Relaxed surfaces of AlTi4N2Hg2 (R3m)

Miller indices refer to the conventional cell with roughly a = 3.0 Å, c = 49.4 Å. A slab's termination, or an adsorbate's site, needn't be the most stable one. Unless it was free, the lattice is the bulk crystal's, which may come from another functional.

A (0001) slab (1 Al, 2 Hg, 2 N and 4 Ti atoms), relaxed in r2SCAN:
9
Lattice="3.0498 0 0 -1.5249 2.6412 0 0 0 28.2482" pbc="T T F"
Hg 0 0 7.331
Ti 1.525 0.88 9.666
N 0 1.761 10.762
Ti 0 0 11.911
Al 1.525 0.88 14.128
Ti 0 0 16.344
N 0 1.761 17.493
Ti 1.525 0.88 18.589
Hg 0 0 20.925

A (10-11) slab (4 Al, 8 Hg, 8 N and 16 Ti atoms), relaxed in r2SCAN with the first 14 atoms held:
36
Lattice="3.0498 0 0 -1.5249 16.1537 0 0 0 26.4976" pbc="T T F"
Hg 1.525 9.578 11.236
N 1.525 3.605 11.562
N 0 13.029 11.929
Ti 0 4.741 12.382
Al 0 0.29 12.625
Ti 1.525 11.991 12.868
Hg 1.525 7.096 13.135
Ti 1.525 2.548 13.383
Ti 0 14.278 13.624
Hg 0 9.722 13.873
N 0 3.749 14.199
N 1.525 13.173 14.566
Ti 1.525 4.885 15.019
Al 1.525 0.434 15.262
Al 0 0.015 7.667
Ti 1.525 2.262 8.341
Ti 0 14.009 8.583
N 0 3.507 8.912
N 1.525 12.831 9.282
Ti 1.525 4.589 9.759
Al 1.525 0.154 10.124
Hg 0 6.994 10.269
Ti 0 11.871 10.261
Ti 0 2.397 10.796
Ti 1.525 14.153 11.032
Ti 0 12.108 15.525
Hg 0 7.289 15.894
Ti 0 2.745 15.996
Ti 1.525 14.361 16.241
Hg 1.525 9.781 16.6
N 1.525 3.83 16.914
N 0 13.384 17.272
Ti 0 5.004 17.505
Ti 1.525 12.273 17.977
Hg 1.525 7.151 18.877
Hg 0 10.224 19.399

A (01-12) slab (4 Al, 8 Hg, 8 N and 16 Ti atoms), relaxed in r2SCAN with the first 17 atoms held:
36
Lattice="3.0498 0 0 0 16.2255 0 0 0 26.812" pbc="T T F"
Ti 0 1.82 11.091
N 1.525 12.398 11.36
Hg 0 6.348 11.585
N 1.525 2.873 12.092
Ti 0 11.221 12.117
Al 0 15.654 12.601
Hg 1.525 8.819 12.741
Ti 0 3.86 13.085
Ti 1.525 13.355 13.236
Ti 1.525 1.533 13.717
N 0 12.112 13.986
Hg 1.525 6.061 14.211
N 0 2.586 14.717
Ti 1.525 10.935 14.743
Al 1.525 15.368 15.227
Hg 0 8.532 15.366
Ti 1.525 3.574 15.711
Al 0 16.198 7.658
Ti 1.525 13.916 8.215
Ti 1.525 2.091 8.675
N 0 12.636 8.717
N 0 3.23 9.436
Ti 1.525 11.523 9.504
Hg 0 9.089 9.967
Al 1.525 15.929 10.101
Ti 1.525 4.132 10.475
Ti 0 13.651 10.657
Ti 0 13.027 15.833
Ti 0 1.281 16.307
N 1.525 11.901 16.687
Hg 0 5.881 17.002
Ti 0 10.688 17.199
N 1.525 2.194 17.382
Ti 0 3.262 18.133
Hg 1.525 8.474 18.308
Hg 1.525 5.032 19.777

A (02-21) slab (8 Al, 16 Hg, 16 N and 32 Ti atoms), relaxed in r2SCAN with the first 31 atoms held:
72
Lattice="3.0498 0 0 -1.5249 32.2714 0 0 0 27.6456" pbc="T T F"
N 0 28.783 11.658
N 1.525 3.249 11.842
Hg 1.525 9.228 12.005
Ti 1.525 13.79 12.13
Ti 1.525 18.218 12.251
Hg 1.525 22.771 12.375
Ti 1.525 27.672 12.509
Al 1.525 32.129 12.63
Ti 0 4.314 12.752
N 0 12.611 12.978
N 0 19.349 13.162
Hg 0 25.328 13.325
Ti 0 29.889 13.45
Ti 1.525 2.046 13.571
Hg 1.525 6.599 13.695
Ti 1.525 11.5 13.829
Al 1.525 15.958 13.95
Ti 1.525 20.414 14.072
N 1.525 28.711 14.299
N 0 3.177 14.482
Hg 0 9.156 14.646
Ti 0 13.717 14.77
Ti 0 18.146 14.891
Hg 0 22.699 15.015
Ti 0 27.6 15.149
Al 0 32.057 15.271
Ti 1.525 4.242 15.392
N 1.525 12.539 15.619
N 1.525 19.277 15.803
Hg 1.525 25.256 15.966
Ti 1.525 29.817 16.09
Al 1.525 32.264 7.665
Ti 0 30.041 8.403
Ti 1.525 2.174 8.522
Al 1.525 16.089 8.978
N 1.525 28.805 9.006
N 0 3.368 9.193
Ti 0 13.846 9.699
Ti 0 18.291 9.818
Ti 0 27.759 9.88
Ti 1.525 4.378 10.125
Al 0 32.198 10.127
N 1.525 12.612 10.301
N 1.525 19.487 10.486
Hg 1.525 25.372 10.539
Hg 0 6.732 10.831
Ti 1.525 29.972 10.858
Ti 0 2.109 10.98
Ti 0 11.584 11.213
Al 0 16.024 11.428
Ti 0 20.472 11.448
Ti 0 2.025 16.188
Hg 0 6.567 16.461
Ti 0 11.401 16.488
Al 0 15.875 16.548
Ti 0 20.373 16.729
N 0 28.747 17.009
N 1.525 3.033 17.192
Hg 1.525 8.995 17.369
Ti 1.525 13.592 17.381
Ti 1.525 18.103 17.483
Ti 1.525 27.571 17.61
Hg 1.525 22.764 17.829
Ti 0 4.155 17.878
N 0 12.536 18.331
N 0 19.095 18.484
Ti 1.525 11.372 18.943
Hg 0 25.456 18.896
Ti 1.525 20.221 19.15
Hg 1.525 6.184 19.42
Hg 0 9.211 20.192
Hg 0 22.11 20.653

A (20-25) slab (8 Al, 16 Hg, 16 N and 32 Ti atoms), relaxed in r2SCAN with the first 33 atoms held:
72
Lattice="3.0498 0 0 -1.5249 32.5583 0 0 0 27.0791" pbc="T T F"
Hg 0 23.642 11.233
N 1.525 3.935 11.256
Al 1.525 16.817 11.275
Ti 0 19.129 11.849
Hg 1.525 26.319 11.756
Ti 1.525 12.399 11.878
Ti 0 5.133 11.981
N 0 29.815 12.167
Ti 0 14.739 12.447
Hg 1.525 7.541 12.541
Al 0 0.716 12.584
N 1.525 20.392 12.565
Hg 0 10.218 13.064
Ti 1.525 3.028 13.157
Ti 1.525 28.856 13.187
Ti 0 21.591 13.29
N 1.525 13.714 13.476
Hg 1.525 23.999 13.85
Ti 0 31.197 13.756
N 0 4.292 13.873
Al 0 17.174 13.892
Hg 0 26.676 14.373
Ti 0 12.756 14.495
Ti 1.525 19.486 14.465
Ti 1.525 5.49 14.598
N 1.525 30.172 14.784
Ti 1.525 15.096 15.064
Al 1.525 1.073 15.201
Hg 0 7.898 15.158
N 0 20.75 15.182
Hg 1.525 10.575 15.681
Ti 0 3.385 15.774
Ti 0 29.213 15.804
Al 0 0.008 7.652
Ti 1.525 2.293 8.146
N 0 3.578 8.606
Ti 0 30.505 8.754
Al 0 16.498 8.896
Ti 1.525 4.711 9.357
Ti 1.525 18.824 9.411
N 1.525 29.391 9.549
Hg 0 7.126 9.667
N 0 20.107 9.899
Ti 1.525 14.386 10.007
Al 1.525 0.364 10.101
Hg 1.525 9.859 10.133
Ti 0 2.654 10.592
Ti 0 28.518 10.603
Ti 1.525 21.233 10.691
N 0 13.316 10.838
Ti 1.525 30.857 11.181
Ti 1.525 21.967 15.936
N 0 14.063 16.069
Ti 1.525 31.504 16.353
Al 1.525 17.532 16.453
N 1.525 4.56 16.569
Hg 0 24.426 16.588
Ti 0 19.888 17.049
Ti 0 5.799 17.055
Ti 1.525 13.052 17.136
Hg 1.525 26.975 17.076
N 0 30.608 17.459
Ti 0 15.421 17.619
N 1.525 21.034 17.889
Hg 1.525 8.018 18.232
Ti 1.525 29.562 18.25
Ti 0 22.258 18.381
Hg 0 10.722 18.526
N 1.525 14.546 18.721
Ti 0 13.439 19.396
Hg 1.525 24.515 19.568
Hg 0 27.627 19.825

A (02-27) slab (8 Al, 16 Hg, 16 N and 32 Ti atoms), relaxed in r2SCAN with the first 29 atoms held:
72
Lattice="3.0498 0 0 1.5249 32.8427 0 0 0 27.2118" pbc="T T F"
Ti 3.05 13.337 11.69
Ti 1.525 27.474 11.702
Hg 3.05 5.989 12.079
Ti 1.525 20.059 12.078
Hg 3.05 25.029 12.131
N 1.525 2.485 12.306
N 1.525 12.038 12.338
Ti 3.05 17.688 12.521
Al 1.525 31.854 12.539
Ti 3.05 10.804 12.999
Ti 3.05 29.511 12.987
Ti 3.05 3.39 13.375
Hg 1.525 8.359 13.428
Hg 3.05 22.163 13.376
N 1.525 18.658 13.603
N 1.525 28.212 13.635
Ti 1.525 1.019 13.819
Al 3.05 15.184 13.836
Ti 1.525 12.842 14.284
Ti 3.05 26.978 14.296
Hg 1.525 5.493 14.673
Ti 3.05 19.563 14.672
Hg 1.525 24.533 14.725
N 3.05 1.989 14.9
N 3.05 11.542 14.933
Ti 1.525 17.193 15.116
Al 3.05 31.358 15.133
Ti 1.525 10.309 15.593
Ti 1.525 29.015 15.582
Al 1.525 32.788 7.661
Ti 3.05 30.475 8.036
N 1.525 29.162 8.434
Ti 1.525 1.962 8.858
Al 3.05 16.113 8.947
Ti 3.05 27.991 9.128
Ti 1.525 13.787 9.301
Hg 1.525 25.536 9.377
N 3.05 3.032 9.706
N 3.05 12.467 9.702
Ti 1.525 18.157 10.121
Al 3.05 32.322 10.082
Hg 1.525 22.582 10.305
Ti 1.525 11.3 10.412
Ti 1.525 30.009 10.45
Hg 3.05 8.841 10.687
Ti 1.525 3.862 10.8
N 3.05 19.186 10.998
N 3.05 28.698 11.064
Ti 3.05 1.496 11.268
Al 1.525 15.66 11.354
Ti 1.525 2.919 15.99
Hg 1.525 21.733 16.027
Hg 3.05 7.784 16.113
N 3.05 18.17 16.173
N 3.05 27.801 16.31
Ti 3.05 0.569 16.379
Al 1.525 14.688 16.376
Ti 1.525 26.538 16.723
Ti 3.05 12.313 16.842
Ti 1.525 19.114 17.286
N 1.525 1.39 17.526
Hg 3.05 5.09 17.467
N 1.525 11.123 17.608
Ti 3.05 16.726 17.643
Hg 3.05 24.249 17.78
Ti 3.05 9.874 18.022
Ti 3.05 2.39 18.367
Hg 3.05 21.312 18.721
N 1.525 17.543 18.796
Hg 1.525 7.607 19.032
Ti 3.05 18.598 19.543
Hg 1.525 4.014 20.16

A (01-18) slab (5 Al, 10 Hg, 10 N and 20 Ti atoms), relaxed in r2SCAN with the first 20 atoms held:
45
Lattice="3.0498 0 0 0 17.6004 0 0 0 28.6667" pbc="T T F"
Ti 0 15.346 11.635
Ti 0 7.82 12.191
Al 1.525 10.204 12.271
N 1.525 6.409 12.536
Hg 1.525 2.581 12.785
N 0 13.643 12.812
Ti 0 5.06 12.907
Hg 1.525 17.111 13.366
Ti 0 11.88 13.964
Ti 1.525 14.289 14.055
Ti 1.525 6.763 14.611
Al 0 9.147 14.692
N 0 5.352 14.956
Hg 0 1.524 15.206
N 1.525 12.586 15.233
Ti 1.525 4.003 15.328
Hg 0 16.054 15.787
Ti 1.525 10.823 16.384
Ti 0 13.232 16.476
Ti 0 5.706 17.032
Ti 0 9.859 7.587
N 1.525 8.491 7.685
Al 1.525 12.191 7.731
Hg 1.525 4.812 7.836
Ti 0 7.204 8.098
Ti 0 13.896 9.332
Ti 1.525 8.849 9.835
Al 0 11.197 9.992
N 0 7.421 10.139
Hg 0 3.549 10.28
Hg 0 0.493 10.425
N 1.525 14.701 10.415
Ti 1.525 6.06 10.508
Ti 1.525 12.907 11.589
Al 1.525 8.105 17.031
N 1.525 4.363 17.476
Ti 0 3.036 17.594
N 0 11.533 17.631
Hg 1.525 0.566 18.138
Hg 1.525 15.104 18.283
Ti 0 9.779 18.716
Ti 1.525 12.189 18.932
N 1.525 10.296 20.028
Hg 0 13.946 20.706
Ti 0 11.132 21.007

A (01-18) slab (8 Al, 16 Hg, 16 N and 32 Ti atoms), relaxed in r2SCAN with the first 20 atoms held:
72
Lattice="3.0498 0 0 0 17.6004 0 0 0 35.9282" pbc="T T F"
Ti 1.525 4.003 15.328
Hg 0 16.054 15.787
Ti 1.525 10.823 16.384
Ti 0 13.232 16.476
Ti 0 5.706 17.032
Al 1.525 8.09 17.112
N 1.525 4.296 17.377
Hg 1.525 0.467 17.626
Ti 0 2.946 17.748
N 0 11.529 17.653
Hg 1.525 14.997 18.207
Ti 0 9.766 18.805
Ti 1.525 12.175 18.896
Ti 1.525 4.649 19.452
Al 0 7.033 19.533
N 0 3.239 19.797
Hg 0 17.011 20.047
N 1.525 10.472 20.074
Ti 1.525 1.889 20.169
Hg 0 13.94 20.627
Ti 0 9.798 7.625
N 1.525 8.43 7.718
Al 1.525 12.107 7.738
Hg 1.525 4.771 7.807
Ti 0 7.144 8.121
Ti 0 13.805 9.318
Ti 1.525 8.791 9.872
Al 0 11.135 10.045
Hg 0 0.445 10.214
Hg 0 3.498 10.23
N 0 7.36 10.162
N 1.525 14.637 10.371
Ti 1.525 5.994 10.512
Ti 1.525 12.881 11.624
Ti 0 15.319 11.553
Ti 0 7.747 12.211
Al 1.525 10.142 12.348
N 1.525 6.335 12.542
Hg 1.525 2.562 12.735
N 0 13.662 12.84
Ti 0 4.998 12.917
Hg 1.525 17.184 13.159
Ti 0 11.882 13.991
Ti 1.525 14.319 14.059
Ti 1.525 6.738 14.616
Al 0 9.123 14.713
N 0 5.337 14.961
Hg 0 1.513 15.166
N 1.525 12.602 15.241
Ti 1.525 8.723 21.215
Ti 0 11.133 21.328
Ti 0 3.575 21.835
Al 1.525 5.98 21.923
N 1.525 2.166 22.197
N 0 9.447 22.494
Ti 0 0.793 22.603
Hg 1.525 15.825 22.605
Hg 1.525 12.894 23.139
Ti 0 7.692 23.585
Ti 1.525 10.092 23.749
Ti 1.525 2.506 24.223
Al 0 4.936 24.237
N 0 1.182 24.734
N 1.525 8.368 24.863
Ti 1.525 17.471 24.886
Hg 0 15.018 25.531
Hg 0 11.923 25.627
Ti 1.525 6.605 25.921
Ti 0 9.004 26.181
N 0 7.09 27.242
Hg 1.525 10.702 28.031
Ti 1.525 7.896 28.242

A (10-17) slab (5 Al, 10 Hg, 10 N and 20 Ti atoms), relaxed in r2SCAN with the first 18 atoms held:
45
Lattice="3.0498 0 0 -1.5249 17.2669 0 0 0 28.6277" pbc="T T F"
Al 0 1.887 12.284
Ti 1.525 4.269 12.317
N 0 5.662 12.727
N 0 15.691 12.665
Hg 1.525 12.192 13.06
Ti 1.525 6.994 13.161
Hg 0 9.466 13.159
Ti 1.525 0.131 13.898
Ti 1.525 14.989 13.876
Al 1.525 2.83 14.752
Ti 0 5.211 14.784
N 1.525 16.633 15.133
N 1.525 6.605 15.194
Hg 0 13.135 15.527
Ti 0 7.937 15.628
Hg 1.525 10.409 15.626
Ti 0 15.931 16.343
Ti 0 1.073 16.365
Al 0 0.131 7.632
Ti 1.525 2.458 7.616
N 0 3.82 7.783
Hg 0 7.473 8.053
Ti 1.525 5.087 8.252
Ti 0 15.629 9.151
Ti 0 3.351 9.911
Al 1.525 1.006 9.957
Hg 0 11.328 10.199
N 1.525 14.757 10.181
N 1.525 4.756 10.283
Hg 1.525 8.553 10.578
Ti 0 6.086 10.717
Ti 0 14.053 11.35
Ti 1.525 16.485 11.475
Al 0 3.774 17.137
Ti 1.525 6.196 17.212
N 1.525 0.31 17.576
N 0 7.508 17.754
Ti 1.525 8.819 17.955
Hg 1.525 13.992 18.119
Hg 0 11.238 18.585
Ti 1.525 2.014 18.74
Ti 1.525 16.869 18.848
N 0 1.447 20.027
Hg 0 15.069 20.621
Ti 1.525 0.575 20.978

A (10-14) slab (4 Al, 8 Hg, 8 N and 16 Ti atoms), relaxed in r2SCAN with the first 17 atoms held:
36
Lattice="3.0498 0 0 0 16.5096 0 0 0 25.9728" pbc="T T F"
N 1.525 4.232 10.932
Ti 1.525 12.718 10.882
Ti 0 15.097 11.263
Ti 0 5.484 11.56
Hg 1.525 7.929 11.927
Hg 0 10.639 12.237
N 1.525 14.157 12.37
Al 0 1.129 12.511
Ti 1.525 3.479 12.899
N 0 4.795 13.513
Ti 0 13.282 13.462
Ti 1.525 15.66 13.844
Ti 1.525 6.048 14.14
Hg 0 8.492 14.508
Hg 1.525 11.202 14.817
N 0 14.72 14.95
Al 1.525 1.692 15.091
Al 0 0.039 7.64
Ti 1.525 2.356 7.958
N 0 3.672 8.319
Ti 1.525 14.56 8.879
Ti 1.525 4.861 8.98
Hg 0 7.291 9.094
Hg 1.525 10.05 9.34
N 0 13.548 9.778
Al 1.525 0.574 10.049
Ti 0 2.9 10.368
Ti 0 4.1 15.453
Ti 1.525 13.791 16.077
N 1.525 5.317 16.181
Ti 0 16.18 16.39
Ti 0 6.583 16.573
Hg 1.525 8.878 17.571
Hg 0 11.58 17.646
N 1.525 15.39 17.556
Ti 0 14.345 18.312

A (01-15) slab (5 Al, 10 Hg, 10 N and 20 Ti atoms), relaxed in r2SCAN with the first 18 atoms held:
45
Lattice="3.0498 0 0 1.5249 16.7196 0 0 0 28.6137" pbc="T T F"
Al 1.525 15.331 12.446
N 1.525 2.093 12.484
Hg 3.05 5.604 12.529
Ti 3.05 12.96 12.712
N 1.525 11.615 13.257
Ti 3.05 2.912 13.62
Ti 3.05 10.334 13.82
Ti 1.525 0.514 13.878
Hg 1.525 7.863 14.058
N 3.05 1.397 15.032
Al 3.05 14.636 14.994
Hg 1.525 4.909 15.077
Ti 1.525 12.265 15.26
N 3.05 10.919 15.805
Ti 1.525 2.217 16.168
Ti 1.525 9.638 16.368
Ti 1.525 16.539 16.426
Hg 3.05 7.167 16.606
Al 1.525 16.58 7.65
Ti 3.05 14.253 7.863
N 1.525 12.913 8.16
Hg 1.525 9.224 8.779
Ti 3.05 11.691 8.757
Ti 1.525 1.788 8.979
Hg 1.525 6.236 9.485
N 3.05 2.767 9.909
Al 3.05 15.957 10.045
Ti 1.525 13.609 10.226
N 3.05 12.248 10.738
Ti 1.525 3.591 11.003
Ti 1.525 10.975 11.303
Ti 3.05 1.183 11.378
Hg 3.05 8.532 11.484
Al 1.525 13.942 17.481
N 1.525 0.711 17.558
Hg 3.05 4.273 17.669
Ti 3.05 11.526 17.772
N 1.525 10.278 18.436
Ti 3.05 1.576 18.738
Ti 3.05 8.991 18.757
Ti 3.05 15.881 18.91
Hg 1.525 6.644 19.67
N 1.525 16.611 20.119
Hg 1.525 3.678 20.351
Ti 1.525 0.892 20.942

A (0 2 -2 13) slab (9 Al, 18 Hg, 18 N and 36 Ti atoms), relaxed in r2SCAN with the first 38 atoms held:
81
Lattice="3.0498 0 0 1.5249 34.2295 0 0 0 28.6364" pbc="T T F"
N 3.05 12.026 11.616
Hg 3.05 22.759 11.687
Hg 3.05 8.225 12.136
Ti 1.525 10.706 12.082
Al 1.525 32.465 12.328
Ti 3.05 30.081 12.417
N 1.525 1.705 12.625
Ti 3.05 19.993 12.574
Ti 1.525 17.583 12.653
Hg 3.05 5.203 12.932
N 1.525 28.699 12.86
Ti 3.05 27.379 13.326
Hg 1.525 24.898 13.38
Al 1.525 14.909 13.573
Ti 3.05 12.525 13.661
Ti 3.05 2.437 13.819
Ti 1.525 0.027 13.898
N 3.05 18.378 13.869
N 1.525 11.143 14.105
Hg 1.525 21.876 14.176
Hg 1.525 7.341 14.625
Ti 3.05 9.823 14.571
Al 3.05 31.582 14.817
Ti 1.525 29.198 14.906
N 3.05 0.822 15.114
Ti 3.05 16.7 15.143
Ti 1.525 19.11 15.063
N 3.05 27.816 15.35
Hg 1.525 4.32 15.421
Ti 1.525 26.496 15.816
Hg 3.05 24.015 15.869
Al 3.05 14.026 16.062
Ti 1.525 11.642 16.151
Ti 1.525 1.554 16.308
N 1.525 17.495 16.359
Ti 1.525 33.373 16.387
N 3.05 10.26 16.594
Hg 3.05 20.993 16.666
Al 1.525 34.105 7.636
Ti 3.05 31.778 7.679
N 1.525 30.421 7.877
Hg 1.525 26.77 8.273
Ti 3.05 29.167 8.379
Ti 3.05 14.231 8.901
Al 1.525 16.576 8.885
Ti 1.525 1.682 9.11
N 1.525 12.873 9.098
Hg 1.525 9.139 9.498
Ti 3.05 11.61 9.606
Hg 1.525 6.081 9.979
Ti 1.525 30.933 9.996
Al 3.05 33.285 9.983
N 3.05 2.583 10.117
Ti 3.05 18.408 10.355
N 3.05 29.533 10.399
Hg 3.05 25.697 10.799
Ti 1.525 28.198 10.863
Ti 1.525 13.411 11.218
Al 3.05 15.757 11.204
Ti 1.525 3.315 11.269
N 1.525 19.294 11.373
Ti 3.05 0.886 11.452
Ti 1.525 8.973 16.875
Al 1.525 30.695 17.228
Ti 3.05 28.274 17.356
Hg 3.05 6.566 17.622
Ti 1.525 15.855 17.595
Ti 3.05 18.26 17.589
N 3.05 34.168 17.581
N 1.525 26.976 17.923
Hg 3.05 3.539 17.982
Ti 3.05 25.667 18.151
Ti 3.05 0.686 18.833
Hg 1.525 23.243 18.833
Ti 3.05 32.496 18.787
N 3.05 16.496 18.856
Hg 1.525 20.235 19.322
Ti 1.525 17.427 19.751
N 1.525 33.101 20.058
Hg 1.525 2.557 20.494
Ti 3.05 34.002 20.979

A (2 0 -2 11) slab (9 Al, 18 Hg, 18 N and 36 Ti atoms), relaxed in r2SCAN with the first 37 atoms held:
81
Lattice="3.0498 0 0 -1.5249 33.6816 0 0 0 28.6304" pbc="T T F"
N 0 21.714 11.862
Al 0 1.521 12.409
Ti 0 13.711 12.427
Ti 1.525 23.011 12.392
N 0 31.72 12.536
Ti 1.525 3.893 12.616
Ti 1.525 16.112 12.625
Hg 0 25.477 12.571
Hg 1.525 28.202 12.672
N 0 5.253 13.127
Ti 1.525 6.55 13.657
Al 1.525 18.741 13.674
Ti 1.525 30.932 13.691
Hg 0 9.016 13.836
N 0 15.259 13.8
Hg 1.525 11.741 13.937
Ti 0 21.114 13.881
Ti 0 33.332 13.89
N 1.525 22.474 14.392
Al 1.525 2.28 14.939
Ti 0 23.77 14.922
Ti 1.525 14.47 14.956
Ti 0 4.653 15.146
Hg 1.525 26.236 15.101
N 1.525 32.48 15.065
Ti 0 16.871 15.155
Hg 0 28.962 15.202
N 1.525 6.013 15.657
Ti 0 7.309 16.187
Al 0 19.501 16.204
Ti 0 31.691 16.221
N 1.525 16.018 16.33
Ti 0 0.41 16.42
Hg 1.525 9.775 16.366
Ti 1.525 21.873 16.411
Hg 0 12.501 16.467
N 0 23.233 16.922
Al 0 0.106 7.644
Ti 1.525 2.429 7.795
N 0 3.775 8.061
Ti 1.525 5.005 8.623
Hg 0 7.401 8.596
Al 1.525 17.284 8.904
Ti 0 19.62 9.041
Ti 0 31.912 9.028
N 1.525 20.959 9.299
Hg 1.525 24.632 9.805
Hg 0 27.394 9.844
Ti 0 22.193 9.868
Al 1.525 0.81 10.024
N 1.525 30.956 9.988
Ti 0 3.153 10.149
Ti 0 15.391 10.288
N 1.525 4.527 10.624
Hg 0 11.1 10.999
Ti 0 30.182 11.111
Ti 0 5.822 11.153
Hg 1.525 8.288 11.191
N 1.525 14.465 11.266
Al 0 18 11.264
Ti 1.525 20.343 11.401
Ti 1.525 32.596 11.404
Ti 1.525 24.502 17.276
Al 0 3.047 17.389
Ti 0 15.18 17.528
Ti 1.525 5.457 17.639
Ti 1.525 17.59 17.648
N 0 33.241 17.572
Hg 1.525 29.628 17.852
Hg 0 26.859 18.107
N 0 6.725 18.275
Ti 1.525 8.019 18.571
Ti 1.525 32.44 18.787
Ti 1.525 1.172 18.858
N 0 16.891 18.873
Hg 1.525 13.097 19.253
Hg 0 10.386 19.383
Ti 1.525 15.908 19.712
N 0 0.51 20.101
Hg 0 30.515 20.426
Ti 0 33.251 20.984

A (2 0 -2 17) slab (9 Al, 18 Hg, 18 N and 36 Ti atoms), relaxed in r2SCAN with the first 43 atoms held:
81
Lattice="3.0498 0 0 -1.5249 35.5622 0 0 0 28.6889" pbc="T T F"
Ti 0 17.936 11.596
Ti 1.525 28.366 11.61
N 0 9.352 11.697
Ti 0 25.961 11.755
Ti 0 33.496 12.142
Hg 1.525 5.889 12.333
Al 1.525 31.118 12.274
N 1.525 34.914 12.454
Hg 0 3.177 12.621
Ti 1.525 0.711 12.794
Ti 0 11.14 12.808
N 0 27.689 12.895
Ti 1.525 8.736 12.953
Ti 1.525 16.27 13.34
Al 0 13.893 13.472
Hg 1.525 24.226 13.531
N 0 17.689 13.652
Hg 0 21.514 13.819
Ti 1.525 19.048 13.992
Ti 0 29.477 14.006
N 1.525 10.464 14.093
Ti 1.525 27.073 14.151
Ti 1.525 34.607 14.538
Hg 0 7.001 14.729
Al 0 32.229 14.67
N 1.525 0.464 14.85
Hg 1.525 4.289 15.016
Ti 0 1.823 15.19
Ti 1.525 12.252 15.204
Ti 0 9.847 15.349
N 1.525 28.8 15.291
Ti 0 17.382 15.736
Al 1.525 15.004 15.868
Hg 0 25.338 15.927
N 1.525 18.801 16.048
Hg 1.525 22.626 16.214
Ti 0 20.16 16.388
Ti 1.525 30.589 16.402
N 0 11.575 16.489
Ti 0 28.184 16.547
Ti 1.525 0.157 16.934
Hg 1.525 8.113 17.125
Al 1.525 33.341 17.066
Ti 0 31.346 7.577
Hg 0 0.839 7.727
N 1.525 32.716 7.651
Al 1.525 29.016 7.773
Ti 0 34.011 8.038
Ti 1.525 14.11 8.77
N 0 15.478 8.84
Hg 0 19.139 8.853
Al 0 11.788 8.96
Ti 1.525 16.774 9.226
Ti 0 27.337 9.402
Ti 1.525 32.404 9.807
Al 0 30.06 10.007
N 0 33.835 10.085
Hg 1.525 2.102 10.153
Ti 1.525 35.21 10.419
N 1.525 26.545 10.504
Ti 1.525 10.118 10.59
Hg 0 23.126 10.764
Ti 0 15.151 11
Al 1.525 12.823 11.202
N 1.525 16.583 11.277
Hg 1.525 20.383 11.298
N 0 1.518 17.35
Ti 1.525 2.836 17.461
Ti 0 13.347 17.542
N 0 29.914 17.664
Ti 1.525 10.958 17.791
Hg 0 5.328 17.871
Hg 1.525 26.447 18.362
Ti 0 31.683 18.724
N 1.525 12.856 18.865
Ti 1.525 29.294 18.995
Hg 0 9.241 19.634
Ti 0 12.043 19.865
N 1.525 31.206 20.048
Hg 0 27.588 20.82
Ti 0 30.405 21.047

A (0 2 -2 19) slab (9 Al, 18 Hg, 18 N and 36 Ti atoms), relaxed in r2SCAN with the first 35 atoms held:
81
Lattice="3.0498 0 0 1.5249 36.3383 0 0 0 27.5423" pbc="T T F"
Hg 3.05 34.648 11.486
Ti 1.525 29.389 11.734
N 3.05 12.448 11.875
Ti 3.05 24.24 12.039
Ti 3.05 31.787 11.986
Hg 1.525 18.974 12.284
N 1.525 22.81 12.29
Al 1.525 26.614 12.278
Ti 3.05 21.439 12.57
Hg 1.525 15.871 12.658
Ti 3.05 10.612 12.906
N 3.05 30.009 13.047
Ti 1.525 5.463 13.212
Ti 1.525 13.01 13.158
Hg 3.05 0.196 13.456
N 3.05 4.033 13.462
Al 3.05 7.837 13.451
Ti 1.525 2.662 13.743
Hg 1.525 33.433 13.831
Ti 3.05 28.173 14.079
N 1.525 11.232 14.22
Ti 1.525 30.571 14.33
Ti 1.525 23.025 14.384
Hg 3.05 17.758 14.628
N 3.05 21.594 14.634
Al 3.05 25.398 14.623
Ti 1.525 20.223 14.915
Hg 3.05 14.656 15.003
Ti 1.525 9.396 15.251
N 1.525 28.794 15.392
Ti 3.05 11.794 15.503
Ti 3.05 4.247 15.556
N 1.525 2.817 15.807
Al 1.525 6.621 15.795
Hg 3.05 35.319 15.801
Hg 1.525 21.531 7.497
N 1.525 25.213 7.584
Ti 3.05 26.584 7.577
Ti 3.05 23.899 7.911
Al 1.525 28.902 7.871
Ti 3.05 12.843 8.47
Hg 3.05 2.741 8.661
Ti 1.525 7.778 8.732
N 3.05 6.408 8.756
Al 3.05 10.064 8.922
Ti 1.525 5.104 9.093
N 1.525 13.627 9.479
Ti 3.05 30.512 9.572
Hg 3.05 17.048 9.794
Hg 3.05 20.106 9.846
Ti 1.525 25.426 9.754
N 3.05 23.982 9.962
Al 3.05 27.762 10.061
Ti 1.525 22.6 10.245
Ti 1.525 11.779 10.598
Ti 3.05 14.219 10.723
N 1.525 31.261 10.698
Ti 3.05 6.652 10.93
Hg 1.525 1.357 11.004
N 1.525 5.204 11.14
Al 1.525 9.011 11.198
Ti 3.05 3.817 11.411
Ti 3.05 1.493 15.913
Hg 3.05 32.289 16.269
Ti 1.525 27.016 16.432
N 3.05 10.023 16.545
Ti 3.05 21.767 16.685
Ti 3.05 29.431 16.709
Al 1.525 24.188 16.843
Ti 3.05 19.081 17.115
N 1.525 20.405 17.077
Hg 1.525 13.546 17.429
Ti 3.05 8.22 17.534
Hg 1.525 16.588 17.513
N 3.05 27.547 17.757
Ti 1.525 10.604 17.888
Hg 1.525 31.042 18.66
Ti 1.525 28.264 18.791
N 1.525 8.655 18.874
Hg 3.05 12.248 19.783
Ti 3.05 9.43 19.904
